Relaxed structures: Pm-3m BaNbO3(110) on Fd-3m LuRh2(110)

3 cells of BaNbO3(110) on 2 of LuRh2(110), with [1-11] along [001]; the film is strained by +4.4% and +4.4% in the plane and −3.0% along its normal. The learned potential PET-MAD placed the film on the substrate, for up to three pairs of terminations. DFT then relaxed up to 6 Å on each side of the interface, with the rest of the substrate held and the rest of the film rigid, and the same atoms of each slab alone.

The interface (12 Ba, 20 Lu, 12 Nb, 36 O and 40 Rh atoms), relaxed in r2SCAN+rVV10:
120
Lattice="0 7.3894 0 -10.4503 0 0 0 0 38.4" pbc="T T F"
Rh -7.833 3.095 7.028
Rh -2.608 3.095 7.028
Lu -10.446 3.509 8.065
Lu -5.221 3.509 8.065
Lu -7.836 5.571 8.181
Lu -2.611 5.571 8.181
Rh -9.137 0.925 8.267
Rh -6.529 0.929 8.263
Rh -3.912 0.925 8.267
Rh -1.304 0.929 8.263
Rh -10.449 6.382 9.299
Rh -5.224 6.382 9.299
Rh -7.832 2.73 9.527
Rh -2.607 2.73 9.527
Lu -10.448 1.824 10.747
Lu -5.223 1.824 10.747
Rh -9.15 4.605 10.737
Rh -6.523 4.606 10.737
Rh -3.925 4.605 10.737
Rh -1.298 4.606 10.737
Lu -7.837 7.381 10.748
Lu -2.611 7.381 10.748
Rh -5.225 6.486 11.976
Rh 0.001 6.486 11.976
Rh -7.837 2.784 12.077
Rh -2.612 2.784 12.077
Rh -9.144 0.924 13.346
Rh -6.531 0.924 13.346
Rh -3.919 0.924 13.346
Rh -1.306 0.924 13.346
Lu -5.225 3.695 13.346
Lu 0 3.695 13.346
Lu -7.838 5.542 13.346
Lu -2.613 5.542 13.346
Rh -2.634 2.777 14.646
Rh -10.397 6.417 14.608
Rh -5.252 6.479 14.637
Rh -7.848 2.707 14.694
Lu -2.622 0.038 15.868
Lu -5.224 1.813 15.915
Lu -10.443 1.869 15.943
Rh -6.531 4.591 15.923
Rh -1.32 4.646 15.916
Rh -3.946 4.653 15.938
Lu -7.85 7.357 15.943
Rh -9.143 4.547 16.038
Rh -2.634 2.835 17.171
Rh -0.008 6.509 17.212
Rh -7.695 2.678 17.287
Rh -5.292 6.446 17.284
Rh -3.932 0.941 18.314
Rh -9.069 0.841 18.402
Rh -1.21 1.15 18.403
Lu -7.815 5.494 18.506
Lu -5.104 3.397 18.629
Lu -10.4 3.686 18.586
Lu -2.486 5.955 18.564
Rh -6.512 0.603 19.009
Rh -2.419 3.606 19.736
Rh -7.794 2.752 19.859
O -9.062 4.665 20.085
O -1.741 6.692 20.494
O -4.745 2.629 20.631
Nb -5.749 1.134 21.279
Nb -1.919 5.162 21.525
Ba -9.274 7.187 21.604
Ba -2.37 1.559 21.726
O -4.385 7.311 21.784
Nb -8.983 3.555 21.86
Ba -5.525 4.856 21.853
O -7.29 2.283 21.967
O -0.203 4.707 22.126
O -9.867 2.228 23.029
O -8.099 4.745 23.081
O -3.02 4.774 23.093
O -6.702 7.175 23.075
O -4.638 2.357 23.335
O -1.103 7.292 23.296
Ba -3.843 7.199 24.493
Nb -0.308 1.066 24.586
Ba -7.224 2.263 24.585
O -2.043 2.365 24.585
Nb -3.804 3.499 24.578
O -5.513 4.834 24.59
Nb -7.278 6.096 24.578
O -9.055 7.256 24.637
Ba -0.346 4.815 24.693
O -9.882 2.357 25.997
O -4.654 2.357 25.997
O -8.137 4.82 25.997
O -2.915 4.82 25.997
O -6.399 7.283 25.997
O -1.171 7.283 25.997
Nb -5.539 1.111 27.398
Ba -2.084 2.3 27.37
O -7.273 2.353 27.427
Nb -9.022 3.575 27.398
Ba -5.567 4.764 27.37
O -0.306 4.816 27.427
Nb -2.055 6.038 27.398
Ba -9.051 7.227 27.37
O -3.789 7.279 27.427
O -9.946 2.264 28.673
O -2.979 4.727 28.673
O -6.463 7.191 28.673
O -4.741 2.24 28.963
O -8.224 4.703 28.963
O -1.257 7.166 28.963
O -2.051 2.356 30.121
O -5.534 4.819 30.121
O -9.017 7.282 30.121
Nb -0.205 1.248 30.155
Nb -3.689 3.711 30.155
Nb -7.172 6.174 30.155
Ba -7.32 2.281 30.264
Ba -0.353 4.745 30.264
Ba -3.837 7.208 30.264
O -9.882 2.359 31.376
O -2.915 4.822 31.376
O -6.399 7.285 31.376

The strained slab of Pm-3m BaNbO3(110) alone (12 Ba, 12 Nb and 36 O atoms), relaxed in r2SCAN+rVV10:
60
Lattice="0 7.3894 0 -10.4503 0 0 0 0 24" pbc="T T F"
O -4.641 2.317 6.644
O -8.124 4.78 6.645
O -1.158 7.242 6.644
Ba -2.129 2.276 7.745
Ba -5.612 4.74 7.745
Ba -9.096 7.203 7.745
Nb -5.521 1.255 7.842
Nb -9.005 3.718 7.842
Nb -2.038 6.181 7.841
O -7.258 2.257 7.864
O -0.291 4.721 7.864
O -3.776 7.184 7.864
O -9.961 2.196 9.032
O -2.995 4.659 9.032
O -6.478 7.122 9.032
O -4.731 2.171 9.351
O -8.215 4.634 9.351
O -1.248 7.098 9.35
Nb -0.321 1.064 10.598
Ba -7.335 2.273 10.634
O -2.054 2.301 10.562
Nb -3.804 3.528 10.598
Ba -0.368 4.736 10.634
O -5.538 4.764 10.562
Nb -7.287 5.991 10.598
O -9.021 7.227 10.562
Ba -3.852 7.199 10.634
O -9.891 2.317 12.001
O -4.663 2.316 12.002
O -8.146 4.78 12.002
O -2.924 4.78 12.001
O -6.407 7.243 12.001
O -1.179 7.243 12.002
Nb -5.547 1.071 13.402
O -7.281 2.313 13.432
Ba -2.092 2.26 13.375
Nb -9.031 3.535 13.402
Ba -5.576 4.723 13.375
O -0.315 4.776 13.432
Nb -2.064 5.998 13.402
Ba -9.059 7.187 13.375
O -3.798 7.239 13.432
O -9.955 2.224 14.678
O -2.988 4.687 14.678
O -6.471 7.15 14.678
O -4.749 2.2 14.967
O -8.233 4.663 14.967
O -1.266 7.126 14.967
O -2.059 2.316 16.126
O -5.543 4.779 16.126
O -9.026 7.242 16.126
Nb -0.214 1.208 16.16
Nb -3.697 3.671 16.16
Nb -7.181 6.134 16.16
Ba -7.329 2.241 16.269
Ba -0.362 4.704 16.269
Ba -3.845 7.168 16.269
O -9.891 2.319 17.381
O -2.924 4.782 17.381
O -6.407 7.245 17.381

The interface (12 Ba, 20 Lu, 12 Nb, 36 O and 40 Rh atoms), relaxed in r2SCAN+rVV10:
120
Lattice="0 7.3894 0 -10.4503 0 0 0 0 38.4" pbc="T T F"
Lu -10.449 1.974 7.448
Lu -5.224 1.974 7.448
Lu -7.839 7.254 7.446
Lu -2.614 7.254 7.446
Rh -9.14 4.62 7.481
Rh -6.526 4.613 7.48
Rh -3.915 4.62 7.481
Rh -1.3 4.613 7.48
Rh -7.837 2.686 8.479
Rh -2.611 2.686 8.479
Rh -5.227 6.549 8.478
Rh -0.002 6.549 8.478
Rh -9.138 0.918 9.911
Rh -6.525 0.927 9.913
Rh -3.913 0.918 9.911
Rh -1.3 0.927 9.913
Lu -5.226 3.728 9.957
Lu 0 3.728 9.957
Lu -7.836 5.504 9.959
Lu -2.611 5.504 9.959
Rh -7.839 2.798 11.128
Rh -2.614 2.798 11.128
Rh -5.224 6.437 11.129
Rh 0.001 6.437 11.129
Lu -7.838 0 12.49
Lu -2.613 0 12.49
Lu -5.225 1.847 12.49
Lu 0 1.847 12.49
Rh -9.144 4.618 12.49
Rh -6.531 4.618 12.49
Rh -3.919 4.618 12.49
Rh -1.306 4.618 12.49
Rh -2.634 2.769 13.724
Rh -10.446 6.528 13.673
Rh -7.831 2.742 13.759
Rh -5.197 6.48 13.765
Rh -1.312 0.946 15.046
Lu -0.026 3.737 15.027
Lu -7.813 5.486 15.032
Rh -9.14 0.891 15.075
Rh -6.5 0.92 15.084
Rh -3.892 0.952 15.156
Lu -5.199 3.622 15.179
Lu -2.662 5.589 15.164
Rh -0.108 6.376 16.213
Rh -2.575 2.889 16.311
Rh -7.841 2.756 16.367
Rh -5.192 6.453 16.377
Rh -9.195 4.574 17.535
Lu -7.834 7.31 17.531
Lu -0.123 1.997 17.59
Rh -6.597 4.664 17.589
Rh -3.937 4.577 17.685
Rh -1.329 4.704 17.918
Lu -2.719 7.289 18.026
Lu -5.459 2.115 18.151
Rh -10.204 6.917 18.643
Rh -2.565 2.556 18.892
Rh -8.268 2.017 19.11
Rh -5.241 6.358 19.083
O -3.102 0.812 20.027
O -6.267 2.809 19.978
Nb -0.845 4.846 20.401
O -10.152 6.313 20.564
O -10.064 3.592 21.039
Ba -7.765 5.407 21.001
Nb -4.167 6.894 21.084
O -2.513 5.616 21.203
Ba -0.718 1.136 21.31
Nb -7.356 1.773 21.332
Ba -4.142 3.33 21.347
O -5.902 0.598 21.532
O -8.566 0.773 22.609
O -7 3.254 22.628
O -5.056 5.591 22.624
O -3.353 0.771 22.787
O -1.828 3.192 22.797
O -10.335 5.772 22.979
Ba -9.567 3.337 23.951
Ba -2.413 5.699 23.988
O -0.734 0.864 24.129
Nb -2.507 2.012 24.09
Nb -5.965 4.517 24.116
O -7.681 5.754 24.086
Nb -9.428 6.941 24.058
Ba -5.896 0.726 24.184
O -4.309 3.203 24.153
O -8.585 0.798 25.53
O -3.357 0.797 25.53
O -6.84 3.261 25.53
O -1.618 3.261 25.53
O -10.324 5.724 25.53
O -5.102 5.724 25.53
Ba -0.787 0.741 26.903
Nb -7.725 2.015 26.931
Ba -4.27 3.204 26.903
Nb -0.758 4.479 26.931
Ba -7.753 5.668 26.903
Nb -4.241 6.942 26.931
O -5.976 0.794 26.96
O -9.459 3.257 26.96
O -2.492 5.72 26.96
O -8.649 0.705 28.206
O -1.682 3.168 28.206
O -5.165 5.631 28.206
O -3.443 0.681 28.496
O -6.927 3.144 28.496
O -10.41 5.607 28.496
O -0.753 0.796 29.654
Nb -2.392 2.152 29.688
O -4.237 3.26 29.654
Nb -5.875 4.615 29.688
O -7.72 5.723 29.654
Nb -9.358 7.078 29.688
Ba -6.023 0.722 29.797
Ba -9.506 3.185 29.797
Ba -2.539 5.649 29.797
O -8.585 0.8 30.909
O -1.618 3.263 30.909
O -5.101 5.726 30.909

The interface (12 Ba, 20 Lu, 12 Nb, 36 O and 40 Rh atoms), relaxed in r2SCAN+rVV10:
120
Lattice="0 7.3894 0 -10.4503 0 0 0 0 38.4" pbc="T T F"
Rh -7.836 3.035 7.173
Rh -2.611 3.035 7.173
Rh -10.448 6.205 7.172
Rh -5.223 6.205 7.172
Lu -10.448 3.604 8.181
Lu -5.223 3.604 8.181
Lu -7.835 5.625 8.184
Lu -2.61 5.625 8.184
Rh -9.143 0.923 8.376
Rh -6.533 0.921 8.377
Rh -3.918 0.923 8.376
Rh -1.308 0.921 8.377
Rh -7.835 2.77 9.674
Rh -2.61 2.77 9.674
Rh -10.446 6.462 9.672
Rh -5.221 6.462 9.672
Lu -5.224 1.848 10.899
Lu 0.001 1.848 10.899
Lu -7.838 7.383 10.898
Lu -2.612 7.383 10.898
Rh -9.143 4.618 10.956
Rh -6.531 4.619 10.954
Rh -3.918 4.618 10.956
Rh -1.306 4.619 10.954
Rh -7.838 2.771 12.262
Rh -2.613 2.771 12.262
Rh -5.225 6.466 12.262
Rh 0 6.466 12.262
Rh -9.144 0.924 13.568
Rh -6.531 0.924 13.568
Rh -3.919 0.924 13.568
Rh -1.306 0.924 13.568
Lu -5.225 3.695 13.568
Lu 0 3.695 13.568
Lu -7.838 5.542 13.568
Lu -2.613 5.542 13.568
Rh -2.628 2.735 14.899
Rh -7.84 2.75 14.916
Rh -5.166 6.472 14.885
Rh -0.04 6.522 14.967
Lu -7.859 0.03 16.096
Lu -2.634 0.018 16.09
Lu -10.425 1.821 16.081
Lu -5.255 1.85 16.13
Rh -1.334 4.601 16.117
Rh -6.547 4.662 16.118
Rh -9.186 4.629 16.154
Rh -3.932 4.553 16.242
Rh -2.457 2.623 17.503
Rh -7.764 2.93 17.547
Rh -5.284 6.497 17.454
Rh -0.12 6.25 17.716
Rh -9.245 0.932 18.356
Rh -3.945 0.928 18.578
Lu -2.765 5.6 18.601
Lu -7.851 5.662 18.637
Rh -6.578 1.03 18.693
Lu -10.432 3.417 18.694
Lu -5.113 3.591 18.719
Rh -1.402 0.689 19.133
O -3.802 4.688 20.19
O -7.251 6.854 20.301
O -0.133 2.854 20.697
Nb -1.202 1.331 21.435
Ba -8.101 2.435 21.5
Ba -4.7 7.173 21.474
O -2.853 2.377 21.732
Ba -1.154 4.974 21.749
Nb -4.574 3.591 21.814
O -6.213 4.597 21.778
Nb -8.21 6.209 21.805
O -9.752 7.293 21.76
O -2 7.333 22.914
O -5.387 2.249 23.007
O -8.973 4.783 22.982
O -3.631 4.866 23.016
O -7.102 7.169 23.1
O -0.251 2.333 23.203
O -8.04 2.368 24.436
Nb -9.807 3.575 24.447
Nb -6.289 1.116 24.487
Ba -2.786 2.321 24.465
Ba -6.352 4.804 24.512
O -1.069 4.869 24.458
Nb -2.838 6.118 24.451
O -4.553 7.287 24.475
Ba -9.896 7.372 24.497
O -5.434 2.386 25.864
O -0.206 2.385 25.865
O -8.918 4.849 25.864
O -3.69 4.849 25.865
O -7.173 7.312 25.865
O -1.951 7.312 25.864
Ba -8.086 2.329 27.238
Ba -1.119 4.792 27.238
Ba -4.603 7.255 27.238
Nb -1.091 1.14 27.265
O -2.825 2.382 27.295
Nb -4.574 3.603 27.265
O -6.309 4.845 27.295
Nb -8.058 6.067 27.265
O -9.792 7.308 27.295
O -5.498 2.293 28.541
O -8.982 4.756 28.541
O -2.015 7.219 28.541
O -0.293 2.269 28.83
O -3.776 4.732 28.83
O -7.26 7.195 28.83
Nb -6.208 1.277 30.023
O -8.053 2.384 29.989
Nb -9.691 3.74 30.023
O -1.086 4.848 29.989
Nb -2.725 6.203 30.023
O -4.57 7.311 29.989
Ba -2.872 2.31 30.132
Ba -6.356 4.773 30.132
Ba -9.839 7.236 30.132
O -5.434 2.388 31.244
O -8.918 4.851 31.244
O -1.951 7.314 31.244
